Relaxed structures from a DFT study of an O vacancy near the interface of amorphous HfO2 on amorphous InGaZn4O7

They can include metastable forms and reference structures, such as a clean host or a free molecule. Learned potentials proposed many of the starting structures, and made any amorphous part.

A periodic cell (Ga11Hf40In11O156Zn44, charge +2), relaxed in r2SCAN:
262
Lattice="11 0 0 0 11 0 0 0 26.5684" pbc="T T T"
O 4.424 8.611 0.084
O 2.976 6.459 0.618
O 10.972 7.127 0.561
In 1.442 2.554 0.841
O 6.777 8.977 0.912
O 9.702 9.497 0.905
Zn 0.111 10.815 1.023
Zn 7.304 7.102 1.072
O 6.141 5.55 1.306
Zn 2.847 8.373 1.334
O 1.87 9.991 1.274
Zn 5.835 1.794 1.464
O 1.306 4.508 1.484
O 5.149 10.968 1.525
In 7.97 10.521 1.597
O 10.798 1.575 2.026
Zn 4.371 5.955 1.964
Zn 3.29 0.053 2.115
Zn 10.135 7.916 2.178
O 7.714 1.431 2.34
O 2.555 1.835 2.475
O 5.259 3.282 2.543
Zn 5.516 9.144 2.454
O 8.829 4.082 2.617
Zn 6.851 4.309 2.65
O 8.378 7.238 2.748
Ga 9.233 2.325 2.79
O 4.202 7.814 2.804
Zn 1.396 5.162 3.257
O 3.369 5.449 3.647
O 6.977 9.94 3.622
Zn 0.913 1.78 3.702
In 3.639 3.204 3.743
O 0.032 6.48 3.669
O 10.172 9.136 3.935
In 8.958 5.657 4.035
O 3.869 10.574 4.011
Zn 5.684 0.134 4.448
Zn 8.129 8.615 4.401
O 9.844 1.811 4.546
O 1.631 3.469 4.478
Ga 3.589 7.142 4.487
O 7.013 4.783 4.584
O 2.107 8.341 4.563
Ga 0.329 7.922 4.79
Zn 10.011 10.869 4.805
O 4.972 2.004 4.985
O 1.121 0.276 5.115
Ga 2.611 10.035 5.174
Zn 6.31 3.281 5.464
O 8.084 7.116 5.6
O 4.915 7.39 5.724
O 9.905 4.875 5.78
Zn 6.352 6.085 5.946
Zn 0.91 4.615 5.955
Zn 9.424 3.006 6.117
O 8.856 10.251 6.255
O 2.144 5.993 6.445
Ga 0.982 1.402 6.619
O 10.934 7.891 6.574
O 5.886 10.807 6.557
Zn 4.438 1.321 6.67
O 7.669 2.306 6.777
O 5.268 4.515 6.834
Zn 5.119 8.909 6.902
O 3.182 9.6 6.885
Ga 7.651 0.396 6.979
O 0.275 3.026 7.049
In 9.321 6.453 7.156
O 2.649 1.198 7.36
Zn 3.586 5.226 7.436
Zn 10.256 9.47 7.562
O 10.85 0.409 7.727
Zn 1.531 7.308 7.869
O 7.601 5.408 8.001
O 5.038 2.029 8.413
In 6.463 3.586 8.387
Ga 2.438 10.486 8.402
O 10.864 5.851 8.573
O 6.041 8.317 8.607
Zn 0.567 4.06 8.831
O 9.192 8.038 8.784
O 1.102 9.177 8.826
O 7.561 0.105 8.858
Zn 5.642 0.285 8.929
O 2.549 4.159 8.928
O 3.252 7.002 9.001
Zn 3.18 2.332 9.179
Ga 0.076 1.139 9.39
O 4.048 10.396 9.433
In 6.683 6.366 9.575
Zn 4.365 8.441 9.712
O 1.873 0.788 9.79
In 7.668 9.191 9.896
O 5.26 4.863 9.966
Ga 10.06 6.747 10.003
O 10.727 2.816 10.056
O 7.185 2.948 10.327
In 3.206 5.514 10.465
O 10.097 0.172 10.641
Zn 8.089 1.211 10.655
O 8.679 5.773 10.812
In 0.202 9.316 10.779
O 0.555 7.164 11.024
O 3.876 2.197 11.092
O 6.644 7.709 11.134
Zn 5.503 3.366 11.34
O 9.233 8.567 11.349
In 3.432 0.092 11.462
Zn 8.517 3.962 11.497
O 7.215 10.678 11.49
O 4.306 9.073 11.648
Zn 10.69 1.86 11.857
O 1.992 4.731 12.079
O 1.716 9.961 12.053
Zn 2.485 2.855 12.25
O 3.961 6.546 12.22
O 8.903 2.163 12.291
Zn 2.632 8.2 12.274
Zn 8.347 7.013 12.402
Ga 5.327 7.8 12.596
Zn 8.677 9.925 12.599
Zn 0.588 5.995 12.699
O 1.11 1.695 13.035
Zn 6.3 0.094 13.183
O 5.182 4.001 13.162
O 4.396 0.52 13.351
O 8.27 4.377 13.5
Zn 3.505 5.109 13.571
O 6.707 7.026 13.576
O 9.875 6.617 13.682
O 1.606 7.432 13.66
O 10.216 9.965 13.8
Zn 1.039 10.839 13.82
O 6.705 1.852 14.02
Zn 6.508 5.074 14.019
Ga 8.403 2.569 14.096
O 3.018 3.032 14.215
O 7.353 9.733 14.182
Zn 10.846 8.184 14.369
O 4.633 8.359 14.513
Hf 4.895 2.352 14.718
O 10.871 4.135 14.651
Zn 4.155 10.293 14.916
Hf 1.188 2.711 15.005
O 2.238 9.809 14.993
O 9.46 1.482 15.186
Hf 9.375 5.303 15.26
O 3.133 5.756 15.385
Hf 2.644 7.724 15.426
Hf 8.896 10.365 15.45
Hf 6.621 7.835 15.573
O 1.037 0.924 15.727
O 7.353 5.881 15.692
O 8.294 3.667 16.044
O 5.164 3.854 16.014
O 8.57 8.32 16.048
O 4.801 0.806 16.091
O 0.74 7.678 16.103
O 7.652 0.457 16.588
O 10.468 9.862 16.555
O 1.96 3.37 16.762
O 5.391 6.666 16.933
O 5.921 9.19 16.948
Hf 1.456 10.353 16.981
O 9.821 5.977 17.105
O 3.013 8.847 17.15
Hf 8.864 2.088 17.229
Hf 3.445 4.738 17.152
Hf 6.701 4.718 17.381
Hf 10.274 7.945 17.509
Hf 5.932 0.146 17.699
O 10.3 3.487 18.07
O 2.119 0.768 18.172
O 10.285 0.952 18.242
Hf 4.551 7.991 18.189
O 7.36 2.929 18.287
O 3.036 6.336 18.314
Hf 1.002 2.346 18.509
O 4.969 4.342 18.479
O 0.558 9.299 18.643
O 7.722 5.848 18.728
O 8.867 8.69 18.882
O 7.556 0.354 19.034
O 4.809 9.947 18.97
O 5.185 1.564 19.214
O 2.377 3.885 19.167
Hf 9.62 5.14 19.177
O 0.245 6.734 19.184
Hf 9.393 10.639 19.602
O 5.689 7.464 19.819
Hf 4.251 3.293 20.081
Hf 1.847 5.709 20.102
Hf 7.73 7.733 20.278
Hf 7.27 2.052 20.352
O 8.701 3.684 20.393
O 0.694 2.05 20.491
Hf 1.183 8.894 20.466
Hf 4.436 0.045 20.574
O 2.477 10.399 20.649
O 10.996 4.696 20.74
O 2.771 7.593 20.657
O 9.055 1.188 20.831
O 9.022 6.432 20.925
O 5.948 3.49 21.096
O 10.925 10.41 21.052
O 3.413 1.75 21.188
O 3.581 5 21.2
O 8.409 9.551 21.264
O 6.229 0.571 21.443
Hf 10.084 2.8 21.568
Hf 4.747 7.411 21.674
Hf 1.643 0.833 21.886
O 4.779 9.482 21.868
O 0.011 7.989 22.038
O 6.773 8.011 22.143
O 1.435 5.93 22.315
Hf 10.225 5.939 22.496
O 5.782 5.92 22.631
O 7.863 2.561 22.652
Hf 6.658 10.06 22.709
O 10.864 1.186 22.945
O 1.725 3.165 22.884
Hf 9.979 9.894 22.881
Hf 6.565 4.099 22.988
O 1.572 9.734 23.036
Hf 2.93 4.617 23.126
O 10.334 3.981 23.219
O 8.304 5.504 23.44
O 3.626 7.367 23.365
Hf 1.588 7.702 23.465
O 8.345 10.908 23.547
O 4.638 3.494 23.621
O 2.401 0.972 23.823
O 8.911 8.268 23.76
Hf 7.153 7.105 24.083
O 5.76 0.608 24.222
Hf 0.538 2.475 24.508
O 10.99 6.737 24.482
O 6.126 8.92 24.486
Hf 7.774 1.513 24.652
O 2.471 5.694 24.805
O 10.774 9.739 24.813
Hf 4.087 1.894 24.861
Zn 9.156 4.156 24.912
O 7.208 3.587 24.973
O 9.56 2.112 25.111
Hf 1.86 10.428 25.077
O 5.648 6.115 25.231
O 2.15 8.397 25.297
Hf 3.954 7.142 25.443
O 2.413 2.952 25.561
Hf 9.876 8.118 25.657
O 3.703 0.044 25.776
O 0.003 4.117 25.758
O 8.206 7.035 25.906
Hf 5.589 10.194 26.042
O 0.825 0.932 26.062
O 7.315 0.384 26.308
Zn 5.926 4.401 26.258
O 5.139 2.602 26.379
Hf 1.116 5.667 26.391

A periodic cell (Ga11Hf40In11O156Zn44, charge +2), relaxed in r2SCAN:
262
Lattice="11 0 0 0 11 0 0 0 26.5684" pbc="T T T"
O 4.399 8.587 0.124
O 2.958 6.441 0.641
O 10.957 7.109 0.555
In 1.46 2.516 0.853
O 6.76 8.955 0.925
O 9.698 9.484 0.887
Zn 0.127 10.784 1.042
Zn 7.301 7.083 1.085
O 6.133 5.531 1.315
Zn 2.847 8.347 1.411
O 1.857 9.956 1.389
Zn 5.837 1.771 1.477
O 1.279 4.474 1.494
O 5.138 10.947 1.548
In 7.968 10.496 1.603
O 10.812 1.559 2.029
Zn 4.376 5.959 1.996
Zn 3.287 0.031 2.169
Zn 10.136 7.913 2.171
O 7.734 1.415 2.337
O 2.572 1.832 2.498
Zn 5.511 9.103 2.491
O 5.29 3.242 2.583
O 8.836 4.075 2.625
Zn 6.86 4.302 2.663
O 8.387 7.232 2.749
Ga 9.247 2.317 2.789
O 4.195 7.779 2.872
Zn 1.404 5.138 3.261
O 6.988 9.931 3.604
Zn 0.922 1.787 3.708
O 3.376 5.406 3.651
O 0.051 6.485 3.664
In 3.663 3.182 3.787
O 10.173 9.155 3.923
In 8.979 5.658 4.035
O 3.886 10.576 4.057
Zn 5.707 0.151 4.431
Zn 8.153 8.643 4.417
O 1.647 3.462 4.52
O 9.874 1.831 4.551
O 7.033 4.809 4.594
Ga 3.541 7.069 4.583
O 2.106 8.35 4.553
Ga 0.326 7.945 4.772
Zn 10.041 10.888 4.827
O 4.988 2.01 5.043
O 1.146 0.284 5.118
Ga 2.618 10.026 5.195
Zn 6.331 3.296 5.458
O 8.126 7.135 5.605
O 9.956 4.893 5.779
O 4.921 7.389 5.762
Zn 0.967 4.681 5.973
Zn 6.383 6.107 5.965
Zn 9.472 3.023 6.125
O 8.867 10.26 6.246
O 2.271 6.095 6.32
O 5.915 10.778 6.466
Ga 1.062 1.449 6.597
O 0.001 7.931 6.582
Zn 4.588 1.272 6.77
O 7.693 2.335 6.771
O 5.281 4.526 6.843
Zn 5.168 8.942 6.892
O 3.075 9.462 6.937
Ga 7.636 0.401 6.973
O 0.356 3.07 7.076
In 9.363 6.485 7.149
O 2.734 1.168 7.323
Zn 3.63 5.309 7.452
Zn 1.853 7.669 7.616
Zn 10.271 9.521 7.567
O 10.878 0.484 7.679
O 7.601 5.471 8.002
In 6.508 3.637 8.376
Ga 2.45 10.564 8.43
O 5.121 2.045 8.502
O 10.742 5.745 8.584
O 6.068 8.356 8.585
O 7.635 0.158 8.807
O 9.24 8.112 8.838
O 1.109 9.271 8.837
Zn 0.59 4.064 8.87
O 2.567 4.208 8.908
O 3.323 7.046 8.961
Zn 3.225 2.388 9.169
Ga 0.061 1.236 9.337
Zn 5.71 0.498 9.477
O 4.03 10.457 9.453
In 6.677 6.444 9.575
Zn 4.409 8.52 9.722
O 1.855 0.938 9.764
Ga 10.064 6.739 9.95
In 7.626 9.286 9.888
O 5.295 4.888 9.976
O 10.605 2.879 10.109
O 7.277 3.02 10.368
In 3.23 5.562 10.447
O 10.076 0.224 10.523
Zn 8.122 1.238 10.55
In 0.114 9.355 10.737
O 8.614 5.963 10.834
O 3.882 2.227 11.102
O 0.43 7.241 11.071
O 6.555 7.817 11.116
O 6.655 10.949 11.136
Zn 5.501 3.391 11.344
Zn 8.472 4.134 11.41
O 9.083 8.91 11.447
In 3.379 0.111 11.478
O 4.205 9.073 11.675
Zn 10.609 1.883 11.849
O 1.952 4.758 12.006
O 1.639 10.003 12.019
Zn 2.437 2.887 12.21
O 3.948 6.537 12.228
Zn 2.545 8.227 12.263
Zn 8.346 7.311 12.411
O 8.845 1.49 12.472
Ga 5.287 7.819 12.597
Zn 8.874 10.465 12.577
Zn 0.543 5.969 12.698
Zn 6.24 0.152 13.041
O 1.058 1.736 13.007
O 5.191 4.016 13.169
O 4.319 0.53 13.37
O 8.356 4.166 13.35
O 6.712 7.045 13.548
Zn 3.502 5.111 13.574
O 1.584 7.396 13.649
O 9.812 6.6 13.668
Zn 1.05 10.85 13.827
Zn 6.608 5.054 13.874
O 7.456 9.933 13.946
O 10.289 9.948 13.876
O 6.63 1.86 14.033
Ga 8.37 2.419 14.098
O 2.982 3.072 14.178
Zn 10.822 8.15 14.347
O 4.653 8.338 14.519
O 10.907 4.166 14.621
Hf 4.838 2.334 14.723
Zn 4.159 10.275 14.915
Hf 1.173 2.701 14.992
O 2.25 9.772 14.982
O 9.482 1.449 15.237
Hf 9.364 5.254 15.242
O 3.129 5.749 15.4
Hf 2.61 7.707 15.422
Hf 8.856 10.291 15.43
O 7.31 5.785 15.607
Hf 6.539 7.731 15.587
O 1.064 0.891 15.696
O 8.286 3.614 15.994
O 5.095 3.809 16.043
O 8.472 8.306 15.989
O 4.769 0.786 16.101
O 0.718 7.668 16.097
O 7.625 0.414 16.565
O 10.426 9.826 16.603
O 1.943 3.338 16.759
O 5.883 9.153 16.93
O 9.793 5.961 17.048
O 5.399 6.617 16.955
Hf 1.427 10.318 16.969
Hf 8.855 2.034 17.213
Hf 3.42 4.707 17.161
O 2.991 8.813 17.154
Hf 6.673 4.65 17.351
Hf 10.269 7.909 17.525
Hf 5.912 0.113 17.685
O 10.284 3.465 18.04
O 2.077 0.736 18.165
Hf 4.529 7.966 18.199
O 10.271 0.933 18.256
O 7.332 2.88 18.252
O 3.029 6.316 18.33
Hf 0.979 2.323 18.512
O 4.953 4.321 18.488
O 7.71 5.781 18.674
O 0.565 9.242 18.661
O 8.844 8.653 18.873
O 7.541 0.32 19.018
O 4.794 9.918 18.973
O 0.204 6.661 19.136
O 5.176 1.539 19.214
O 2.354 3.869 19.166
Hf 9.591 5.097 19.156
Hf 9.373 10.607 19.598
O 5.679 7.442 19.827
Hf 4.238 3.286 20.087
Hf 1.82 5.688 20.103
Hf 7.246 2.022 20.329
Hf 7.712 7.729 20.297
O 8.678 3.64 20.365
O 0.663 2.047 20.496
Hf 1.189 8.906 20.497
Hf 4.426 0.034 20.571
O 2.465 10.413 20.642
O 10.958 4.679 20.746
O 2.75 7.574 20.661
O 9.022 1.152 20.833
O 8.982 6.398 20.915
O 5.939 3.463 21.098
O 10.902 10.405 21.051
O 3.401 1.743 21.181
O 3.561 4.981 21.202
O 8.396 9.523 21.258
O 6.216 0.551 21.448
Hf 10.037 2.772 21.58
Hf 4.729 7.392 21.684
Hf 1.629 0.843 21.882
O 4.751 9.467 21.874
O 10.988 7.965 22.029
O 6.745 8.005 22.161
O 1.414 5.905 22.314
Hf 10.204 5.915 22.485
O 5.772 5.898 22.63
O 7.872 2.555 22.657
Hf 6.616 10.052 22.739
O 1.716 3.149 22.9
Hf 9.95 9.879 22.875
O 10.853 1.169 22.956
Hf 6.553 4.078 22.989
O 1.57 9.702 23.001
Hf 2.918 4.606 23.137
O 10.315 3.961 23.221
O 8.286 5.489 23.444
O 3.603 7.318 23.367
Hf 1.564 7.674 23.465
O 8.321 10.896 23.546
O 4.624 3.475 23.628
O 2.417 0.948 23.802
O 8.878 8.264 23.767
Hf 7.128 7.087 24.095
O 5.743 0.587 24.225
Hf 0.518 2.464 24.521
O 10.967 6.722 24.474
O 6.085 8.898 24.507
Hf 7.76 1.494 24.669
O 2.448 5.673 24.822
O 10.773 9.71 24.788
Hf 4.08 1.873 24.87
Zn 9.138 4.145 24.913
O 7.19 3.567 24.977
Hf 1.851 10.413 25.036
O 9.546 2.091 25.125
O 5.622 6.099 25.239
O 2.149 8.393 25.284
Hf 3.926 7.13 25.466
O 2.398 2.925 25.567
Hf 9.859 8.103 25.653
O 3.68 0.021 25.786
O 10.983 4.104 25.754
O 8.191 7.015 25.909
O 0.826 0.895 26.059
Hf 5.563 10.167 26.077
O 7.294 0.361 26.316
Zn 5.909 4.385 26.268
O 5.127 2.582 26.393
Hf 1.1 5.64 26.411

A periodic cell (Ga11Hf40In11O156Zn44), relaxed in r2SCAN:
262
Lattice="11 0 0 0 11 0 0 0 26.5684" pbc="T T T"
O 4.368 8.581 0.157
O 10.94 7.082 0.538
O 2.933 6.443 0.681
In 1.457 2.466 0.856
O 6.763 8.929 0.901
O 9.706 9.461 0.851
Zn 7.324 7.065 1.084
Zn 0.15 10.74 1.058
O 6.164 5.508 1.313
Zn 5.889 1.735 1.416
O 1.266 4.431 1.485
Zn 2.845 8.322 1.478
O 1.84 9.912 1.523
O 5.145 10.927 1.527
In 7.983 10.469 1.573
O 10.851 1.519 2.03
Zn 4.423 5.979 1.981
Zn 3.309 0.007 2.178
Zn 10.182 7.909 2.155
O 7.787 1.39 2.32
O 2.614 1.809 2.48
Zn 5.529 9.094 2.49
O 5.38 3.19 2.552
O 8.892 4.06 2.613
Zn 6.912 4.295 2.668
O 8.435 7.219 2.731
Ga 9.293 2.299 2.777
O 4.233 7.762 2.897
Zn 1.488 5.143 3.22
O 3.461 5.37 3.609
O 0.131 6.498 3.629
O 7.045 9.912 3.564
Zn 0.979 1.78 3.722
In 3.74 3.157 3.741
O 10.243 9.156 3.884
In 9.05 5.652 4.021
O 3.974 10.58 4.039
Zn 5.794 0.173 4.395
O 1.724 3.468 4.438
Zn 8.219 8.641 4.384
O 9.953 1.827 4.522
O 7.109 4.821 4.586
Ga 3.594 7.009 4.624
O 2.192 8.364 4.574
Ga 0.409 7.96 4.737
Zn 10.136 10.888 4.79
O 5.06 2.016 5.02
O 1.237 0.269 5.137
Ga 2.735 10.03 5.207
Zn 6.418 3.295 5.459
O 8.246 7.153 5.583
O 5.032 7.345 5.746
O 10.051 4.904 5.757
Zn 1.067 4.665 5.882
Zn 6.52 6.098 6.038
Zn 9.576 3.022 6.108
O 2.384 6.092 6.157
O 8.98 10.291 6.22
O 6.034 10.768 6.391
O 0.099 7.949 6.555
Zn 4.696 1.249 6.75
Ga 1.164 1.39 6.656
O 7.792 2.351 6.708
O 5.389 4.493 6.836
Ga 7.726 0.425 6.944
Zn 5.349 8.913 6.854
O 3.284 9.468 6.921
O 0.478 3.057 6.965
In 9.468 6.506 7.136
O 2.849 1.112 7.343
Zn 3.76 5.371 7.363
Zn 1.981 7.703 7.512
Zn 10.378 9.571 7.527
O 0.011 0.478 7.771
O 7.67 5.563 7.968
In 6.584 3.666 8.394
O 5.191 2.007 8.459
O 6.274 8.336 8.532
Ga 2.695 10.52 8.475
O 10.786 5.741 8.582
Zn 0.713 4.075 8.727
O 3.471 6.965 8.669
O 7.713 0.216 8.755
O 2.686 4.213 8.822
O 1.336 9.243 8.774
O 9.467 8.225 8.9
Zn 3.36 2.421 9.192
Ga 0.274 1.187 9.473
Zn 5.854 0.619 9.612
Zn 4.579 8.36 9.617
O 4.215 10.299 9.625
In 6.879 6.491 9.68
O 2.076 0.864 9.812
In 7.785 9.407 9.891
O 10.864 2.874 9.962
O 5.433 5.008 10.037
Ga 10.14 6.711 9.978
O 7.231 3 10.248
In 3.419 5.612 10.298
O 10.124 0.128 10.402
Zn 8.326 1.472 10.481
In 0.167 9.301 10.537
O 8.643 6.187 10.917
O 0.619 7.236 10.969
O 6.988 0.066 11.138
O 4.068 2.242 11.07
O 6.55 8.058 11.105
Zn 5.7 3.427 11.374
O 3.894 7.469 11.415
In 3.431 0.158 11.522
O 9.179 9.018 11.528
Zn 10.724 3.035 11.909
O 1.665 9.98 11.963
O 2.578 4.846 12.054
Zn 2.242 8.141 12.106
O 9.146 1.756 12.323
Zn 9.46 10.826 12.308
Zn 2.724 2.797 12.385
Zn 9.468 5.084 12.371
Zn 0.803 5.629 12.396
Zn 8.158 7.661 12.519
Ga 5.241 8.104 12.592
O 4.792 9.894 12.599
O 1.005 1.996 12.977
Zn 6.461 10.886 12.982
O 5.192 4.037 13.186
O 3.661 1.006 13.502
O 6.473 7.034 13.493
O 8.26 4.22 13.621
O 1.491 7.202 13.576
Zn 1.057 0.007 13.752
O 6.564 1.699 13.82
Zn 3.57 5.069 13.788
O 9.43 6.679 13.796
Ga 8.299 2.386 13.859
Zn 6.547 5.116 13.947
O 10.263 10.011 13.869
Zn 10.745 8.087 14.163
O 7.246 9.562 14.206
O 2.947 3.285 14.382
O 4.458 8.233 14.613
Zn 4.056 10.305 14.599
Hf 4.802 2.276 14.686
O 10.793 4.217 14.904
O 2.145 9.793 14.924
Hf 1.116 2.782 15.011
O 9.258 1.516 15.178
Hf 9.271 5.345 15.443
Hf 2.492 7.748 15.368
Hf 8.771 10.312 15.368
O 3.082 5.817 15.49
Hf 6.486 7.829 15.549
O 0.948 0.948 15.64
O 7.224 5.899 15.667
O 4.773 0.716 16.011
O 0.537 7.709 15.996
O 5.058 3.797 16.059
O 8.454 8.327 16.123
O 8.194 3.801 16.272
O 7.561 0.398 16.584
O 10.323 9.939 16.553
O 1.857 3.353 16.845
Hf 1.332 10.361 16.905
O 5.328 6.581 17.018
O 5.8 9.119 16.964
Hf 8.74 2.074 17.197
Hf 3.373 4.68 17.178
O 2.815 8.751 17.166
O 9.749 6.035 17.276
Hf 6.572 4.698 17.393
Hf 10.138 8.036 17.468
Hf 5.832 0.074 17.668
O 1.973 0.757 18.112
O 10.209 3.492 18.116
Hf 4.413 7.929 18.185
O 10.14 0.987 18.265
O 7.212 2.8 18.31
O 2.968 6.253 18.395
Hf 0.885 2.342 18.538
O 4.864 4.256 18.533
O 0.363 9.389 18.611
O 7.591 5.784 18.798
O 8.755 8.638 18.913
O 4.673 9.886 18.942
O 7.431 0.22 19.049
O 5.063 1.484 19.225
Hf 9.487 5.093 19.234
O 2.28 3.811 19.267
O 0.308 6.886 19.366
Hf 9.317 10.593 19.567
O 5.583 7.44 19.826
Hf 4.154 3.216 20.116
Hf 1.803 5.67 20.146
Hf 7.158 1.953 20.309
Hf 7.621 7.679 20.287
O 8.583 3.615 20.4
Hf 1.033 8.748 20.38
O 0.585 1.988 20.525
O 2.357 10.305 20.555
Hf 4.316 10.949 20.559
O 2.702 7.565 20.709
O 8.944 1.107 20.835
O 10.893 4.668 20.754
O 8.945 6.401 20.946
O 10.834 10.317 21.044
O 5.867 3.381 21.128
O 3.298 1.649 21.197
O 3.567 5.003 21.22
O 8.31 9.494 21.283
O 6.118 0.5 21.447
Hf 9.961 2.72 21.588
Hf 4.66 7.337 21.676
Hf 1.545 0.698 21.84
O 4.67 9.415 21.89
O 10.925 7.959 22.069
O 6.674 7.959 22.16
O 1.374 5.897 22.336
Hf 10.178 5.883 22.498
O 7.843 2.499 22.688
O 5.736 5.849 22.652
Hf 6.545 10.014 22.723
Hf 9.847 9.828 22.841
O 10.803 1.131 22.945
O 1.717 3.23 22.967
Hf 6.526 4.031 22.984
O 1.612 9.7 22.995
O 10.277 3.914 23.218
Hf 2.941 4.653 23.167
O 8.252 5.448 23.445
O 3.554 7.231 23.38
Hf 1.528 7.689 23.445
O 4.606 3.448 23.642
O 8.248 10.843 23.569
O 2.327 0.967 23.786
O 8.815 8.215 23.768
Hf 7.074 7.041 24.09
O 5.697 0.552 24.235
Hf 0.517 2.439 24.492
O 10.947 6.692 24.47
O 6.021 8.85 24.512
Hf 7.737 1.471 24.663
O 10.752 9.641 24.726
Hf 4.036 1.846 24.854
Zn 9.115 4.106 24.917
O 2.448 5.63 24.889
O 7.162 3.542 24.985
Hf 1.81 10.399 24.996
O 9.523 2.055 25.12
O 5.572 6.079 25.264
O 2.129 8.382 25.273
Hf 3.884 7.127 25.492
O 2.373 2.874 25.595
Hf 9.832 8.059 25.631
O 10.96 4.073 25.747
O 3.633 10.986 25.764
O 8.172 6.957 25.896
O 0.795 0.841 26.057
Hf 5.53 10.145 26.068
O 7.25 0.362 26.328
Zn 5.878 4.359 26.271
O 5.087 2.557 26.375
Hf 1.076 5.598 26.419
